Relaxed surfaces of Li2Pb3Cl8 (C2/m)

Miller indices refer to the conventional cell with roughly a = 13.2 Å, b = 8.6 Å, c = 7.3 Å, beta = 111.6°. A slab's termination, or an adsorbate's site, needn't be the most stable one. Unless it was free, the lattice is the bulk crystal's, which may come from another functional.

A (100) slab (16 Cl, 4 Li and 6 Pb atoms), relaxed in r2SCAN:
26
Lattice="7.2693 0 0 0 8.5336 0 0 0 24.4034" pbc="T T F"
Cl 2.491 0 7.538
Cl 6.002 2.067 7.605
Cl 6.002 6.467 7.605
Li 4.864 0 7.727
Cl 2.388 4.267 7.651
Pb 1.214 2.014 9.13
Pb 4.813 4.267 9.126
Pb 1.214 6.52 9.13
Cl 3.695 2.009 10.617
Cl 3.695 6.525 10.617
Cl 7.134 0 10.684
Cl 0.07 4.267 10.712
Li 4.8 0 11.3
Li 0.05 4.267 13.103
Cl 4.78 0 13.691
Cl 4.986 4.267 13.719
Cl 1.156 2.258 13.786
Cl 1.156 6.276 13.786
Pb 0.038 0 15.278
Pb 3.636 2.253 15.273
Pb 3.636 6.281 15.273
Li 7.255 4.267 16.676
Cl 2.462 0 16.752
Cl 6.118 2.2 16.799
Cl 6.118 6.334 16.799
Cl 2.36 4.267 16.866

A (111) slab (24 Cl, 6 Li and 9 Pb atoms), relaxed in r2SCAN with the first 13 atoms held:
39
Lattice="7.7521 0 0 2.4287 10.9438 0 0 0 26.6588" pbc="T T F"
Cl 8.99 6.427 11.6
Cl 5.113 6.468 11.693
Pb 7.083 4.442 12.305
Li 5.519 8.726 12.375
Cl 1.228 2.328 12.848
Cl 4.984 2.358 12.793
Pb 6.965 0.28 13.329
Cl 7.379 9.175 13.811
Cl 3.623 9.146 13.866
Li 3.088 2.778 14.284
Pb 9.276 7.062 14.354
Cl 3.494 5.036 14.966
Cl 7.37 5.077 15.059
Cl 4.442 0.687 7.237
Cl 0.564 0.842 7.499
Pb 4.811 9.851 7.718
Cl 2.879 7.677 8.443
Cl 6.838 7.616 8.465
Li 1.057 2.629 8.758
Pb 4.798 5.834 9.048
Cl 6.826 3.589 9.51
Cl 2.962 3.558 9.572
Pb 4.802 1.35 9.835
Li 8.737 8.06 9.83
Cl 5.172 10.349 10.409
Cl 9.114 10.272 10.625
Cl 7.245 1.232 16.034
Cl 3.435 1.155 16.25
Li 7.622 3.444 16.829
Pb 3.805 10.153 16.824
Cl 1.782 7.915 17.149
Cl 5.645 7.946 17.087
Pb 3.809 5.67 17.61
Li 7.55 8.875 17.901
Cl 5.729 3.827 18.216
Cl 1.769 3.887 18.194
Pb 3.796 1.652 18.941
Cl 8.043 10.661 19.159
Cl 4.165 10.817 19.422
